Relaxed structures: BaTi0.5Ge0.5O3/LaScO3 on YScO3(001)

Each layer is strained to the substrate's lattice, and an alloy is one ordered cell. In a superlattice, the layers' middles were held while the interfaces relaxed.

Bulk BaTi0.5Ge0.5O3, strained in its (001) plane, started from a⁻a⁻c⁻ tilts (BaTi0.5Ge0.5O3), relaxed in r2SCAN:
{"group": "I4/mmm", "cell": {"a": 5.574, "c": 7.915}, "sites": [["Ba", "4d", 0, 0.5, 0.25], ["Ge", "2b", 0, 0, 0.5], ["O", "4e", 0, 0, 0.2534], ["O", "8h", 0.2465, 0.2465, 0.5], ["Ti", "2a", 0, 0, 0]]}

Bulk LaScO3, strained in its (001) plane, started from a⁻a⁻c⁻ tilts (LaScO3), relaxed in r2SCAN:
{"group": "C2/c", "cell": {"a": 9.887, "b": 5.574, "c": 5.574, "beta": 123.21}, "sites": [["La", "4e", 0, 0.2523, 0.75], ["O", "4e", 0, 0.3223, 0.25], ["O", "8f", 0.2143, 0.0591, 0.1558], ["Sc", "4d", 0.25, 0.25, 0.5]]}

A superlattice of the two layers (11 Ba, 5 Ge, 13 La, 72 O, 13 Sc and 6 Ti atoms), relaxed in r2SCAN:
120
Lattice="5.574 0 0 0 5.574 0 0 0 48.7486" pbc="T T T"
O 0.093 0.012 1.96
Ba 2.802 0.005 1.979
O 2.719 2.797 2.043
Ba 5.556 2.792 1.98
O 4.221 1.37 3.922
Ti 2.756 2.793 3.949
O 4.216 4.217 3.922
Ge 0.004 0.006 3.951
O 1.382 1.37 3.971
O 1.374 4.206 3.971
Ba 2.793 0.003 5.941
O 5.571 0.002 5.912
Ba 5.566 2.789 5.941
O 2.793 2.789 5.984
Ti 0 0 7.916
O 1.413 1.413 7.916
O 4.161 1.413 7.916
Ge 2.787 2.787 7.916
O 1.413 4.161 7.916
O 4.161 4.161 7.916
O 0 0 9.921
Ba 2.787 0 9.895
Ba 0 2.787 9.895
O 2.787 2.787 9.868
Ge 0 0 11.874
O 1.374 1.374 11.874
O 4.2 1.374 11.874
Ti 2.787 2.787 11.874
O 1.374 4.2 11.874
O 4.2 4.2 11.874
O 0 0 13.826
Ba 2.787 0 13.853
Ba 0 2.787 13.853
O 2.787 2.787 13.879
Ti 0.001 0 15.814
O 1.399 1.413 15.826
O 4.162 1.413 15.837
Ge 2.785 2.79 15.835
O 1.401 4.17 15.819
O 4.163 4.167 15.834
Ba 2.776 0.011 17.798
Ba 0.004 2.792 17.815
O 2.757 2.799 17.751
O 0.013 5.564 17.87
O 4.178 1.387 19.735
Ge 5.564 0.021 19.8
Ti 2.827 2.813 19.809
O 4.13 4.235 19.789
O 1.388 1.332 19.881
O 1.38 4.233 19.898
O 5.359 0.018 21.671
La 2.801 0.094 21.749
O 2.889 2.686 21.689
Ba 0.022 2.823 21.811
O 1.799 4.529 23.494
O 1.129 1.662 23.769
Sc 2.773 2.766 23.887
Sc 0.067 5.533 23.864
O 3.905 1.064 24.03
O 4.478 3.886 24.249
O 0.474 0.057 25.931
La 5.568 2.573 25.929
O 2.347 2.947 25.935
La 2.865 5.384 25.854
O 3.918 1.112 27.538
O 4.482 3.885 27.611
Sc 2.816 2.791 28.003
Sc 0.003 5.563 27.996
O 1.135 1.663 28.391
O 1.67 4.443 28.432
La 2.727 0.205 30.067
O 3.303 2.644 30.075
La 0.073 2.995 30.056
O 5.07 5.447 30.073
O 1.128 1.662 31.721
O 1.659 4.449 31.721
Sc 0 0 32.146
Sc 2.787 2.787 32.146
O 3.915 1.125 32.571
O 4.446 3.912 32.571
O 0.509 0.132 34.221
La 5.511 2.579 34.221
O 2.278 2.919 34.221
La 2.85 5.366 34.221
O 3.915 1.125 35.871
O 4.446 3.912 35.871
Sc 0 0 36.296
Sc 2.787 2.787 36.296
O 1.128 1.662 36.722
O 1.659 4.449 36.722
La 2.724 0.208 38.372
O 3.296 2.655 38.372
La 0.063 2.995 38.372
O 5.065 5.442 38.372
O 1.127 1.661 40.023
O 1.657 4.45 40.022
Sc 5.57 0.001 40.439
Sc 2.787 2.789 40.437
O 3.917 1.131 40.875
O 4.441 3.918 40.876
O 0.498 0.132 42.514
La 5.508 2.575 42.521
O 2.279 2.921 42.506
La 2.845 5.362 42.516
O 3.88 1.091 44.205
O 4.471 3.883 44.215
Sc 2.759 2.78 44.567
Sc 0.016 5.569 44.575
O 1.071 1.708 44.965
O 1.701 4.495 44.969
O 3.193 2.697 46.605
La 2.759 0.147 46.666
La 5.569 2.927 46.673
O 5.178 5.514 46.653
O 1.272 1.452 48.336
O 1.432 4.335 48.333
Ti 5.513 0.034 48.667
O 4.157 1.302 48.734
Sc 2.79 2.827 48.656
O 4.311 4.16 48.729
